Relaxed structures from a DFT study of Al substituting for Si at the (101) twin boundary in MnP-type NiSi

They can include metastable forms and reference structures, such as a clean host or a free molecule. Learned potentials proposed many of the starting structures, and made any amorphous part.

A periodic cell (AlNi112Si111), relaxed in r2SCAN with the first 40 atoms held:
224
Lattice="6.6893 7.5588 0 -6.6893 7.5588 0 0 0 26.6576" pbc="T T T"
Si -4.18 5.128 0.208
Si 2.509 5.129 0.208
Si -0.836 4.463 0.3
Ni -2.244 6.385 0.345
Ni 0.572 6.385 0.345
Ni 4.445 6.385 0.345
Si -0.836 12.023 0.3
Ni 0.572 13.943 0.345
Ni -2.636 4.137 1.7
Ni 0.964 4.137 1.699
Ni -2.636 11.696 1.7
Ni 0.964 11.696 1.699
Si 0.841 1.821 1.822
Ni -4.182 7.773 1.778
Ni 2.507 7.773 1.778
Si -2.514 9.378 1.822
Si 0.841 9.38 1.822
Si 4.175 9.378 1.822
Ni -0.835 7.816 1.908
Ni 5.854 7.816 1.908
Ni -0.835 4.036 24.75
Ni -0.835 11.595 24.75
Si -2.514 5.599 24.836
Si 0.841 5.6 24.835
Si 4.175 5.599 24.836
Si 0.841 13.159 24.835
Ni 2.507 3.994 24.88
Ni 2.507 11.553 24.88
Ni -5.725 7.917 24.958
Ni -2.636 7.916 24.958
Ni 0.964 7.916 24.958
Ni 4.053 7.916 24.958
Ni -2.244 2.605 26.313
Ni 0.572 2.605 26.313
Ni -2.244 10.165 26.313
Ni 0.572 10.164 26.313
Si -0.836 8.243 26.357
Si 5.853 8.243 26.357
Si -4.18 8.908 26.449
Si 2.509 8.908 26.449
Si -2.505 6.303 2.584
Si 0.832 6.302 2.585
Si 4.181 6.303 2.584
Si 0.832 13.861 2.584
Si -0.837 4.368 3.196
Si -0.838 11.926 3.191
Si 2.508 4.402 3.317
Si 2.509 11.962 3.313
Si -4.181 8.861 3.827
Si 2.507 8.86 3.828
Si -0.838 1.301 3.884
Si -0.838 8.859 3.885
Ni -2.505 2.865 4.027
Ni 0.829 2.866 4.026
Ni -2.505 10.424 4.027
Ni 0.83 10.424 4.023
Ni -4.18 6.608 4.132
Ni -0.838 6.572 4.141
Ni 2.507 6.608 4.135
Ni -0.84 14.131 4.137
Ni -0.836 4.369 5.505
Ni 2.509 4.368 5.546
Ni -5.847 8.213 5.451
Ni -2.514 8.214 5.459
Ni 0.842 8.21 5.454
Ni 4.175 8.214 5.459
Ni -0.835 11.922 5.498
Ni 2.509 11.921 5.54
Si -2.508 5.953 5.691
Si 0.835 5.95 5.692
Si 4.184 5.952 5.69
Si 0.836 13.505 5.675
Si -2.507 2.861 6.299
Si 0.832 2.858 6.293
Si -2.506 10.42 6.299
Si 0.832 10.409 6.29
Si -4.181 8.498 7.028
Si -0.837 8.48 7.027
Si 2.508 8.486 7.032
Si 5.852 8.492 7.022
Si -4.184 5.395 7.644
Si -0.838 5.398 7.645
Si -0.838 12.946 7.631
Si 2.506 5.405 7.657
Ni -5.857 6.982 7.774
Ni -2.519 6.982 7.816
Ni 0.833 6.979 7.809
Ni 4.188 6.981 7.816
Ni -0.83 3.137 7.865
Ni 2.499 3.139 7.87
Ni -0.83 10.687 7.863
Ni 2.498 10.689 7.867
Ni -2.509 4.774 9.186
Ni 0.835 4.755 9.21
Ni 4.183 4.774 9.186
Ni 0.834 12.289 9.19
Ni -0.825 0.934 9.292
Ni -4.193 8.493 9.293
Ni -0.845 8.478 9.291
Ni 2.517 8.479 9.292
Si -2.51 10.043 9.434
Si 4.182 10.043 9.434
Si 0.835 2.51 9.509
Si 0.835 10.035 9.492
Si -5.855 6.939 9.999
Si -2.55 6.981 10.112
Si 0.835 6.96 10.068
Si 4.221 6.981 10.112
Si -4.187 5.043 10.744
Si -0.832 12.603 10.744
Si -0.853 5.058 10.774
Si 2.524 5.057 10.774
Ni -2.531 3.523 11.408
Ni -2.488 11.081 11.408
Si -0.833 1.983 11.509
Si -4.189 9.543 11.51
Si -0.838 9.516 11.5
Si 2.506 9.517 11.501
Ni 0.833 3.607 11.559
Ni -4.335 7.219 11.627
Ni -0.812 7.228 11.586
Ni 2.482 7.229 11.585
Ni 6.005 7.219 11.628
Ni 0.833 11.112 11.551
Ni -3.934 4.95 12.985
Ni -1.227 4.945 12.999
Ni 2.897 4.945 12.999
Al 0.836 6.148 13.042
Si -2.542 6.883 13.035
Si 4.211 6.883 13.035
Ni -1.084 12.51 12.985
Si 0.836 13.783 13.132
Si 0.836 2.489 13.541
Si 0.836 9.946 13.53
Si -2.529 3.079 13.625
Si -2.49 10.638 13.625
Ni -3.935 8.748 13.677
Ni -1.102 8.715 13.674
Ni 2.773 8.715 13.674
Ni 5.606 8.749 13.676
Ni -0.728 3.432 15.033
Ni 2.399 3.432 15.034
Ni -0.691 10.971 15.026
Ni 2.362 10.971 15.028
Si -0.833 5.755 15.14
Si 2.502 5.756 15.139
Ni -5.856 7.349 15.121
Ni 0.834 7.349 15.143
Si -4.197 5.733 15.154
Ni -2.531 7.311 15.242
Ni 4.203 7.311 15.242
Si -0.824 13.291 15.155
Si -0.836 1.273 15.918
Si -4.182 8.831 15.918
Si -0.84 8.808 15.917
Si 2.511 8.807 15.918
Si -2.522 3.194 16.524
Si -2.495 10.753 16.524
Si 0.835 3.176 16.636
Si 0.835 10.71 16.654
Si -2.51 6.263 17.211
Si 0.835 6.259 17.16
Si 4.182 6.263 17.211
Si 0.835 13.822 17.167
Ni -0.848 4.7 17.355
Ni 2.519 4.701 17.355
Ni -0.841 12.255 17.361
Ni 2.512 12.255 17.36
Ni 0.835 0.961 17.465
Ni -2.51 8.55 17.472
Ni 0.834 8.514 17.48
Ni 4.185 8.55 17.472
Ni -2.511 3.199 18.834
Ni -4.187 6.912 18.788
Ni -0.833 6.907 18.793
Ni 2.503 6.91 18.788
Ni 5.857 6.909 18.792
Ni -2.508 10.758 18.834
Ni 0.834 3.201 18.87
Ni 0.834 10.757 18.88
Si -0.839 1.612 19.023
Si -4.182 9.179 19.011
Si -0.841 9.167 19.026
Si 2.509 9.175 19.013
Si -0.84 4.703 19.628
Si 2.511 4.709 19.623
Si -0.84 12.264 19.632
Si 2.511 12.27 19.627
Si -5.857 6.632 20.363
Si -2.507 6.637 20.36
Si 0.833 6.632 20.362
Si 4.183 6.637 20.359
Si 0.836 2.167 20.976
Si -2.507 9.731 20.965
Si 0.836 9.722 20.982
Si 4.182 9.732 20.965
Ni -4.18 8.143 21.115
Ni 2.51 8.141 21.116
Ni -2.514 4.433 21.199
Ni 0.842 4.431 21.201
Ni -0.837 8.142 21.158
Ni 5.853 8.144 21.156
Ni -2.515 11.992 21.199
Ni 0.842 11.988 21.202
Ni -0.839 2.793 22.519
Ni -4.181 10.387 22.525
Ni -0.84 10.351 22.52
Ni 2.51 10.387 22.525
Ni -5.859 6.643 22.631
Ni -2.505 6.643 22.631
Ni 0.83 6.643 22.63
Ni 4.185 6.643 22.631
Si -4.181 5.08 22.829
Si -0.837 5.079 22.772
Si 2.508 5.08 22.829
Si -0.837 12.638 22.773
Si -4.181 8.181 23.343
Si 2.509 8.181 23.343
Si -0.837 8.145 23.465
Si 5.852 8.146 23.464
Si 0.832 2.522 24.072
Si -2.507 10.082 24.074
Si 0.832 10.081 24.073
Si 4.183 10.082 24.074

A periodic cell (AlNi112Si111), relaxed in r2SCAN with the first 40 atoms held:
224
Lattice="6.6893 7.5588 0 -6.6893 7.5588 0 0 0 26.6576" pbc="T T T"
Si -4.18 5.128 0.208
Si 2.509 5.129 0.208
Si -0.836 4.463 0.3
Ni -2.244 6.385 0.345
Ni 0.572 6.385 0.345
Ni 4.445 6.385 0.345
Si -0.836 12.023 0.3
Ni 0.572 13.943 0.345
Ni -2.636 4.137 1.7
Ni 0.964 4.137 1.699
Ni -2.636 11.696 1.7
Ni 0.964 11.696 1.699
Si 0.841 1.821 1.822
Ni -4.182 7.773 1.778
Ni 2.507 7.773 1.778
Si -2.514 9.378 1.822
Si 0.841 9.38 1.822
Si 4.175 9.378 1.822
Ni -0.835 7.816 1.908
Ni 5.854 7.816 1.908
Ni -0.835 4.036 24.75
Ni -0.835 11.595 24.75
Si -2.514 5.599 24.836
Si 0.841 5.6 24.835
Si 4.175 5.599 24.836
Si 0.841 13.159 24.835
Ni 2.507 3.994 24.88
Ni 2.507 11.553 24.88
Ni -5.725 7.917 24.958
Ni -2.636 7.916 24.958
Ni 0.964 7.916 24.958
Ni 4.053 7.916 24.958
Ni -2.244 2.605 26.313
Ni 0.572 2.605 26.313
Ni -2.244 10.165 26.313
Ni 0.572 10.164 26.313
Si -0.836 8.243 26.357
Si 5.853 8.243 26.357
Si -4.18 8.908 26.449
Si 2.509 8.908 26.449
Si -2.505 6.304 2.583
Si 0.832 6.301 2.585
Si 4.182 6.303 2.585
Si 0.831 13.861 2.583
Si -0.837 4.367 3.191
Si -0.835 11.926 3.19
Si 2.507 4.4 3.321
Si 2.508 11.963 3.313
Si -4.181 8.867 3.828
Si 2.506 8.857 3.827
Si -0.834 1.301 3.887
Si -0.838 8.859 3.888
Ni -2.506 2.863 4.022
Ni 0.828 2.868 4.032
Ni -2.503 10.426 4.032
Ni 0.831 10.423 4.023
Ni -4.183 6.613 4.13
Ni -0.836 6.573 4.139
Ni 2.505 6.606 4.135
Ni -0.836 14.133 4.138
Ni -0.842 4.367 5.497
Ni -5.838 8.226 5.463
Ni -2.52 8.223 5.46
Ni 0.843 8.209 5.458
Ni 4.174 8.206 5.451
Ni -0.824 11.926 5.495
Ni 2.508 11.926 5.54
Ni 2.508 4.368 5.555
Si 4.182 5.942 5.68
Si -2.514 5.957 5.675
Si 0.838 5.951 5.697
Si 0.844 13.524 5.688
Si -2.518 2.847 6.285
Si 0.831 2.873 6.31
Si -2.503 10.426 6.306
Si 0.844 10.411 6.292
Si -4.183 8.517 7.047
Si -0.834 8.491 7.03
Si 2.506 8.481 7.036
Si 5.857 8.49 7.024
Si -0.87 5.402 7.607
Si -0.801 12.959 7.604
Si -4.184 5.397 7.651
Si 2.505 5.404 7.69
Ni -5.84 6.993 7.829
Ni -2.525 6.995 7.785
Ni 0.821 6.981 7.82
Ni 4.193 6.981 7.774
Ni -0.868 3.13 7.853
Ni 2.515 3.152 7.896
Ni -0.817 10.687 7.856
Ni 2.514 10.692 7.872
Ni 0.735 4.775 9.148
Ni -2.403 12.298 9.143
Ni -2.504 4.743 9.201
Ni 0.834 12.339 9.196
Ni -4.184 8.515 9.32
Ni -0.831 8.484 9.307
Ni 2.503 8.474 9.303
Ni 5.857 8.478 9.295
Si 0.842 10.044 9.444
Si 0.817 2.51 9.452
Si 4.177 10.044 9.497
Si -2.494 10.076 9.53
Si 4.189 6.929 10.004
Si -2.515 6.956 10.013
Si -5.852 6.997 10.145
Si 0.832 6.968 10.142
Al 2.512 4.967 10.686
Si -4.182 5.057 10.751
Si -0.837 5.055 10.765
Si -0.827 12.614 10.759
Ni 0.76 3.505 11.448
Ni 0.842 11.087 11.423
Si -0.877 1.939 11.495
Si -0.817 9.507 11.509
Si 2.516 9.523 11.506
Si -4.177 9.589 11.529
Ni -2.513 3.573 11.561
Ni -4.047 7.233 11.633
Ni -0.983 7.211 11.641
Ni 2.66 7.221 11.632
Ni 5.709 7.204 11.645
Ni -2.432 11.123 11.618
Ni -0.572 4.97 13.004
Ni 2.174 4.95 13.025
Si -5.854 6.895 13.019
Si 0.848 6.89 12.998
Ni -0.54 12.516 12.995
Ni 2.232 12.525 12.989
Si 4.152 6.09 13.08
Si -2.517 6.2 13.123
Si 4.174 9.954 13.539
Si -2.504 9.921 13.568
Si 0.843 10.665 13.64
Ni -0.559 1.187 13.671
Si 0.823 3.111 13.659
Ni -4.468 8.745 13.678
Ni -0.547 8.728 13.679
Ni 2.226 8.743 13.674
Ni -0.988 3.423 15.032
Ni 2.638 3.412 15.039
Ni -0.964 10.977 15.029
Ni 2.647 10.984 15.031
Ni 4.176 7.331 15.066
Ni -2.511 7.359 15.102
Si -4.177 5.746 15.154
Si -0.85 5.744 15.163
Si 2.518 5.729 15.163
Ni -5.861 7.304 15.236
Ni 0.843 7.291 15.229
Si -0.847 13.295 15.151
Si -0.844 1.252 15.908
Si -4.191 8.813 15.921
Si -0.824 8.811 15.915
Si 2.51 8.809 15.908
Si 0.826 3.195 16.522
Si 0.84 10.751 16.521
Si -2.504 10.715 16.647
Si -2.513 3.153 16.655
Si 4.181 6.26 17.146
Si -2.51 6.263 17.157
Si 0.837 6.258 17.213
Si 0.832 13.821 17.214
Ni -0.835 4.697 17.359
Ni 2.505 4.694 17.358
Ni -0.83 12.255 17.356
Ni 2.501 12.259 17.357
Ni 0.825 0.989 17.469
Ni -2.505 8.512 17.464
Ni 0.841 8.545 17.469
Ni 4.18 8.506 17.463
Ni 0.831 3.197 18.832
Ni -4.179 6.911 18.784
Ni -0.841 6.907 18.79
Ni 2.515 6.909 18.785
Ni 5.842 6.907 18.789
Ni 0.834 10.756 18.831
Ni -2.512 3.2 18.879
Ni -2.508 10.756 18.873
Si -0.84 1.609 19.025
Si -4.186 9.176 19.007
Si -0.834 9.167 19.022
Si 2.506 9.174 19.011
Si -0.834 4.704 19.631
Si 2.506 4.707 19.625
Si -0.835 12.262 19.628
Si 2.503 12.27 19.626
Si -5.859 6.637 20.357
Si -2.507 6.632 20.361
Si 0.834 6.636 20.358
Si 4.182 6.629 20.363
Si 0.835 2.172 20.964
Si -2.507 9.722 20.978
Si 0.835 9.731 20.965
Si 4.181 9.723 20.98
Ni -4.183 8.141 21.113
Ni 2.508 8.141 21.115
Ni -2.516 4.43 21.202
Ni 0.842 4.432 21.198
Ni -0.834 8.142 21.155
Ni 5.854 8.142 21.156
Ni -2.514 11.987 21.202
Ni 0.841 11.992 21.197
Ni -0.836 2.793 22.519
Ni -4.183 10.386 22.524
Ni -0.836 10.351 22.518
Ni 2.505 10.387 22.524
Ni -5.86 6.643 22.63
Ni -2.505 6.642 22.63
Ni 0.83 6.643 22.63
Ni 4.185 6.642 22.631
Si -4.183 5.08 22.828
Si -0.837 5.079 22.773
Si 2.507 5.079 22.829
Si -0.837 12.637 22.773
Si -4.182 8.18 23.341
Si 2.507 8.18 23.343
Si -0.836 8.145 23.463
Si 5.853 8.146 23.464
Si 0.832 2.522 24.073
Si -2.506 10.082 24.073
Si 0.831 10.081 24.073
Si 4.183 10.082 24.073

A periodic cell (AlNi112Si111), relaxed in r2SCAN with the first 40 atoms held:
224
Lattice="6.6893 7.5588 0 -6.6893 7.5588 0 0 0 26.6576" pbc="T T T"
Si -4.18 5.128 0.208
Si 2.509 5.129 0.208
Si -0.836 4.463 0.3
Ni -2.244 6.385 0.345
Ni 0.572 6.385 0.345
Ni 4.445 6.385 0.345
Si -0.836 12.023 0.3
Ni 0.572 13.943 0.345
Ni -2.636 4.137 1.7
Ni 0.964 4.137 1.699
Ni -2.636 11.696 1.7
Ni 0.964 11.696 1.699
Si 0.841 1.821 1.822
Ni -4.182 7.773 1.778
Ni 2.507 7.773 1.778
Si -2.514 9.378 1.822
Si 0.841 9.38 1.822
Si 4.175 9.378 1.822
Ni -0.835 7.816 1.908
Ni 5.854 7.816 1.908
Ni -0.835 4.036 24.75
Ni -0.835 11.595 24.75
Si -2.514 5.599 24.836
Si 0.841 5.6 24.835
Si 4.175 5.599 24.836
Si 0.841 13.159 24.835
Ni 2.507 3.994 24.88
Ni 2.507 11.553 24.88
Ni -5.725 7.917 24.958
Ni -2.636 7.916 24.958
Ni 0.964 7.916 24.958
Ni 4.053 7.916 24.958
Ni -2.244 2.605 26.313
Ni 0.572 2.605 26.313
Ni -2.244 10.165 26.313
Ni 0.572 10.164 26.313
Si -0.836 8.243 26.357
Si 5.853 8.243 26.357
Si -4.18 8.908 26.449
Si 2.509 8.908 26.449
Si -2.507 6.303 2.584
Si 0.831 6.301 2.583
Si 4.183 6.303 2.585
Si 0.832 13.86 2.583
Si -0.836 4.366 3.192
Si -0.836 11.925 3.194
Si 2.507 4.401 3.316
Si 2.507 11.96 3.314
Si -4.182 8.86 3.827
Si 2.506 8.86 3.827
Si -0.835 1.301 3.883
Si -0.837 8.859 3.884
Ni -2.505 2.863 4.024
Ni 0.83 2.864 4.024
Ni -2.505 10.423 4.024
Ni 0.829 10.423 4.024
Ni -4.185 6.607 4.132
Ni -0.835 6.571 4.138
Ni 2.503 6.607 4.131
Ni -0.834 14.13 4.136
Ni 4.175 8.214 5.443
Ni -0.833 4.364 5.498
Ni 2.508 4.365 5.543
Ni -5.845 8.212 5.455
Ni -2.514 8.213 5.451
Ni 0.84 8.212 5.455
Ni -0.834 11.925 5.502
Ni 2.507 11.922 5.54
Si -2.507 5.946 5.675
Si 4.182 5.944 5.667
Si 0.838 5.951 5.695
Si 0.833 13.51 5.696
Si -2.507 2.854 6.29
Si 0.833 2.857 6.296
Si -2.507 10.417 6.291
Si 0.832 10.416 6.297
Si -4.183 8.493 7.028
Si -0.835 8.488 7.023
Si 2.505 8.489 7.028
Si 5.856 8.484 7.023
Si -4.178 5.395 7.644
Si -0.843 5.387 7.63
Si 2.518 5.407 7.666
Ni 4.179 6.988 7.733
Si -0.851 12.959 7.652
Ni -5.851 6.976 7.817
Ni -2.509 6.98 7.779
Ni 0.826 6.976 7.816
Ni -0.845 3.13 7.857
Ni 2.513 3.135 7.864
Ni -0.845 10.692 7.859
Ni 2.514 10.692 7.861
Ni -2.507 4.716 9.193
Ni 0.823 4.771 9.183
Ni -2.507 12.274 9.188
Ni 0.846 12.331 9.183
Ni -0.766 0.939 9.285
Ni -4.187 8.478 9.296
Ni -0.83 8.478 9.297
Ni 2.438 8.498 9.285
Si 0.854 2.505 9.444
Si 0.816 10.064 9.444
Si -2.509 10.037 9.494
Si 4.18 9.991 9.479
Si -2.508 6.932 10.005
Al 4.181 6.992 10.049
Si -5.845 6.966 10.124
Si 0.824 6.965 10.124
Si -4.174 5.033 10.746
Si -0.843 5.035 10.747
Si 2.495 5.051 10.745
Si -0.823 12.61 10.745
Ni 0.832 3.534 11.427
Ni 0.837 11.093 11.427
Si -0.836 1.943 11.496
Ni -2.51 3.538 11.525
Si -4.175 9.529 11.508
Si -0.846 9.529 11.508
Si 2.504 9.502 11.497
Ni -2.51 11.14 11.528
Ni -4.047 7.208 11.626
Ni -0.972 7.209 11.627
Ni 2.526 7.205 11.667
Ni 5.834 7.206 11.668
Ni -0.607 4.952 12.988
Ni 2.253 4.965 12.993
Ni -0.583 12.524 12.992
Ni 2.278 12.51 12.988
Si -2.51 6.272 13.141
Si 4.179 6.303 13.071
Si -5.808 6.862 13.073
Si 0.789 6.863 13.073
Si 4.18 10.018 13.531
Si -2.509 10.076 13.53
Si 0.839 3.107 13.633
Si 0.833 10.666 13.633
Ni -0.569 1.188 13.684
Ni 2.241 8.746 13.684
Ni -4.418 8.751 13.682
Ni -0.601 8.751 13.682
Ni -0.961 3.43 15.036
Ni 2.629 3.443 15.041
Ni -0.958 11.003 15.039
Ni 2.632 10.988 15.037
Si 2.514 5.763 15.146
Ni -2.51 7.357 15.138
Ni 4.179 7.364 15.104
Si -0.846 13.321 15.146
Si -4.175 5.746 15.157
Si -0.846 5.747 15.157
Ni -5.842 7.322 15.256
Ni 0.823 7.322 15.256
Si -0.831 1.267 15.921
Si -4.18 8.838 15.923
Si -0.838 8.838 15.923
Si 2.502 8.826 15.921
Si 0.835 3.206 16.532
Si 0.835 10.765 16.532
Si -2.508 3.165 16.649
Si -2.508 10.733 16.651
Si -2.509 6.267 17.174
Si 0.834 6.268 17.223
Si 4.181 6.271 17.153
Si 0.837 13.827 17.223
Ni -0.832 4.702 17.364
Ni 2.504 4.71 17.362
Ni -0.833 12.268 17.362
Ni 2.504 12.261 17.364
Ni 0.837 0.998 17.477
Ni -2.507 8.524 17.473
Ni 4.182 8.52 17.467
Ni 0.832 8.557 17.477
Ni 0.833 3.204 18.839
Ni -4.177 6.917 18.793
Ni -0.843 6.913 18.797
Ni 2.515 6.917 18.789
Ni 5.845 6.914 18.794
Ni 0.833 10.762 18.839
Ni -2.509 3.204 18.878
Ni -2.509 10.764 18.879
Si -0.837 1.615 19.027
Si -4.184 9.183 19.016
Si -0.837 9.175 19.029
Si 2.506 9.182 19.013
Si -0.834 4.708 19.635
Si 2.506 4.715 19.628
Si -0.834 12.268 19.633
Si 2.505 12.273 19.63
Si -5.858 6.642 20.361
Si -2.507 6.636 20.367
Si 0.834 6.642 20.361
Si 4.183 6.636 20.366
Si 0.835 2.176 20.969
Si -2.507 9.727 20.982
Si 0.836 9.735 20.968
Si 4.182 9.727 20.981
Ni -4.182 8.145 21.118
Ni 2.508 8.145 21.117
Ni -2.515 4.434 21.206
Ni 0.842 4.437 21.201
Ni -0.834 8.147 21.16
Ni 5.855 8.146 21.159
Ni -2.514 11.993 21.206
Ni 0.841 11.996 21.201
Ni -0.836 2.795 22.52
Ni -4.183 10.389 22.527
Ni -0.836 10.354 22.521
Ni 2.506 10.389 22.526
Ni -5.86 6.645 22.633
Ni -2.505 6.645 22.634
Ni 0.83 6.645 22.633
Ni 4.185 6.645 22.633
Si -4.183 5.082 22.831
Si -0.837 5.082 22.775
Si 2.507 5.082 22.831
Si -0.837 12.64 22.775
Si -4.182 8.182 23.344
Si 2.507 8.182 23.344
Si -0.836 8.147 23.466
Si 5.853 8.147 23.466
Si 0.832 2.523 24.074
Si -2.506 10.082 24.075
Si 0.832 10.081 24.074
Si 4.183 10.082 24.074

A periodic cell (AlNi112Si111), relaxed in r2SCAN with the first 40 atoms held:
224
Lattice="6.6893 7.5588 0 -6.6893 7.5588 0 0 0 26.6576" pbc="T T T"
Si -4.18 5.128 0.208
Si 2.509 5.129 0.208
Si -0.836 4.463 0.3
Ni -2.244 6.385 0.345
Ni 0.572 6.385 0.345
Ni 4.445 6.385 0.345
Si -0.836 12.023 0.3
Ni 0.572 13.943 0.345
Ni -2.636 4.137 1.7
Ni 0.964 4.137 1.699
Ni -2.636 11.696 1.7
Ni 0.964 11.696 1.699
Si 0.841 1.821 1.822
Ni -4.182 7.773 1.778
Ni 2.507 7.773 1.778
Si -2.514 9.378 1.822
Si 0.841 9.38 1.822
Si 4.175 9.378 1.822
Ni -0.835 7.816 1.908
Ni 5.854 7.816 1.908
Ni -0.835 4.036 24.75
Ni -0.835 11.595 24.75
Si -2.514 5.599 24.836
Si 0.841 5.6 24.835
Si 4.175 5.599 24.836
Si 0.841 13.159 24.835
Ni 2.507 3.994 24.88
Ni 2.507 11.553 24.88
Ni -5.725 7.917 24.958
Ni -2.636 7.916 24.958
Ni 0.964 7.916 24.958
Ni 4.053 7.916 24.958
Ni -2.244 2.605 26.313
Ni 0.572 2.605 26.313
Ni -2.244 10.165 26.313
Ni 0.572 10.164 26.313
Si -0.836 8.243 26.357
Si 5.853 8.243 26.357
Si -4.18 8.908 26.449
Si 2.509 8.908 26.449
Si -2.505 6.303 2.583
Si 0.832 6.302 2.583
Si 4.182 6.303 2.583
Si 0.832 13.861 2.582
Si -0.836 4.367 3.191
Si -0.837 11.926 3.188
Si 2.507 4.402 3.313
Si 2.508 11.961 3.311
Si -4.182 8.861 3.825
Si 2.507 8.86 3.826
Si -0.837 1.302 3.882
Si -0.837 8.86 3.882
Ni -2.505 2.864 4.024
Ni 0.83 2.865 4.022
Ni -2.505 10.423 4.023
Ni 0.83 10.423 4.019
Ni -4.184 6.608 4.128
Ni -0.835 6.572 4.137
Ni 2.504 6.608 4.131
Ni -0.836 14.131 4.134
Ni -2.515 8.21 5.45
Ni 4.176 8.21 5.45
Ni -0.834 4.365 5.498
Ni 2.508 4.364 5.539
Ni -5.847 8.214 5.45
Ni 0.842 8.211 5.45
Ni -0.832 11.92 5.493
Ni 2.507 11.919 5.535
Si -2.508 5.942 5.67
Si 4.184 5.942 5.669
Si 0.836 5.953 5.695
Si 0.836 13.511 5.685
Si -2.507 2.854 6.29
Si 0.833 2.86 6.293
Si -2.507 10.413 6.29
Si 0.832 10.413 6.288
Si -4.187 8.493 7.023
Si -0.831 8.48 7.017
Si 2.503 8.486 7.022
Si 5.859 8.488 7.018
Si -4.187 5.395 7.638
Si -0.835 5.393 7.633
Si 2.504 5.4 7.647
Si -0.834 12.946 7.623
Ni -5.857 6.979 7.808
Ni -2.515 6.979 7.767
Ni 0.833 6.976 7.826
Ni 4.185 6.979 7.767
Ni -0.84 3.132 7.86
Ni 2.51 3.135 7.864
Ni -0.839 10.685 7.854
Ni 2.508 10.688 7.859
Ni -2.512 4.742 9.176
Ni 4.187 4.742 9.175
Ni 0.835 4.782 9.194
Ni 0.835 12.33 9.179
Ni -0.812 0.93 9.287
Ni -4.205 8.489 9.287
Ni -0.826 8.474 9.28
Ni 2.498 8.475 9.28
Si 0.835 10.043 9.445
Si 0.835 2.509 9.46
Si -2.504 10.031 9.469
Si 4.176 10.031 9.469
Si -2.532 6.949 9.987
Si 4.204 6.949 9.987
Si -5.855 6.982 10.115
Si 0.835 6.986 10.157
Si -4.192 5.058 10.737
Si -0.845 5.064 10.748
Si 2.517 5.064 10.748
Si -0.825 12.618 10.738
Ni 0.834 3.563 11.438
Ni 0.835 11.099 11.422
Si -0.85 1.989 11.509
Ni -2.538 3.568 11.469
Si -4.171 9.548 11.509
Si -0.836 9.514 11.504
Si 2.505 9.514 11.504
Ni -2.481 11.127 11.469
Ni -4.073 7.228 11.614
Ni -1.014 7.226 11.592
Ni 2.685 7.225 11.591
Ni 5.743 7.228 11.615
Ni -0.793 4.86 12.982
Ni 2.464 4.86 12.982
Ni -4.395 4.969 12.985
Al 0.836 6.76 13.02
Si -5.854 6.878 13.043
Ni -0.624 12.528 12.986
Si -2.522 6.403 13.153
Si 4.192 6.403 13.153
Si -2.521 10.2 13.513
Si 4.193 10.2 13.513
Si 0.836 3.105 13.618
Si 0.836 10.618 13.612
Ni -0.63 1.193 13.678
Ni -4.387 8.752 13.678
Ni -0.668 8.756 13.682
Ni 2.339 8.757 13.683
Ni -0.932 11.003 15.048
Ni 2.603 11.003 15.049
Ni -0.935 3.433 15.058
Ni 2.606 3.432 15.059
Si -0.825 5.756 15.123
Si 2.494 5.755 15.123
Si -4.178 5.76 15.156
Ni -5.854 7.331 15.237
Ni -2.505 7.361 15.176
Ni 4.174 7.361 15.176
Si -0.843 13.318 15.156
Ni 0.835 7.331 15.27
Si -0.834 1.272 15.926
Si -4.183 8.831 15.927
Si -0.826 8.84 15.922
Si 2.498 8.84 15.924
Si -2.511 3.172 16.648
Si 0.835 3.196 16.551
Si -2.505 10.73 16.648
Si 0.835 10.762 16.552
Si -2.501 6.259 17.178
Si 0.835 6.271 17.226
Si 4.174 6.259 17.179
Si 0.836 13.829 17.21
Ni -0.826 4.702 17.369
Ni 2.497 4.702 17.369
Ni -0.831 12.263 17.369
Ni 2.503 12.264 17.368
Ni 0.835 0.992 17.482
Ni -2.502 8.524 17.479
Ni 4.178 8.524 17.48
Ni 0.835 8.557 17.491
Ni 0.834 3.199 18.849
Ni -4.178 6.913 18.794
Ni -0.843 6.911 18.802
Ni 2.513 6.914 18.798
Ni 5.848 6.91 18.799
Ni -2.511 3.201 18.881
Ni -2.508 10.76 18.881
Ni 0.833 10.762 18.851
Si -0.839 1.612 19.03
Si -4.182 9.178 19.016
Si -0.837 9.171 19.035
Si 2.506 9.179 19.021
Si -0.834 4.705 19.636
Si 2.505 4.711 19.632
Si -0.835 12.266 19.637
Si 2.506 12.271 19.633
Si -5.857 6.639 20.364
Si -2.508 6.634 20.368
Si 0.832 6.638 20.365
Si 4.184 6.634 20.368
Si 0.836 2.172 20.972
Si -2.507 9.725 20.985
Si 0.836 9.731 20.975
Si 4.182 9.725 20.985
Ni -4.181 8.143 21.12
Ni 2.508 8.143 21.122
Ni -2.514 4.432 21.208
Ni 0.842 4.434 21.205
Ni -0.835 8.144 21.164
Ni 5.855 8.144 21.162
Ni -2.515 11.991 21.208
Ni 0.842 11.993 21.205
Ni -0.836 2.794 22.522
Ni -4.184 10.388 22.528
Ni -0.837 10.352 22.523
Ni 2.507 10.388 22.529
Ni -5.859 6.644 22.634
Ni -2.505 6.644 22.635
Ni 0.83 6.644 22.635
Ni 4.185 6.644 22.635
Si -4.182 5.081 22.831
Si -0.837 5.081 22.776
Si 2.507 5.082 22.831
Si -0.837 12.64 22.775
Si -4.182 8.182 23.346
Si 2.508 8.182 23.346
Si -0.836 8.147 23.469
Si 5.853 8.147 23.468
Si 0.832 2.523 24.075
Si -2.507 10.083 24.075
Si 0.832 10.081 24.075
Si 4.183 10.082 24.075
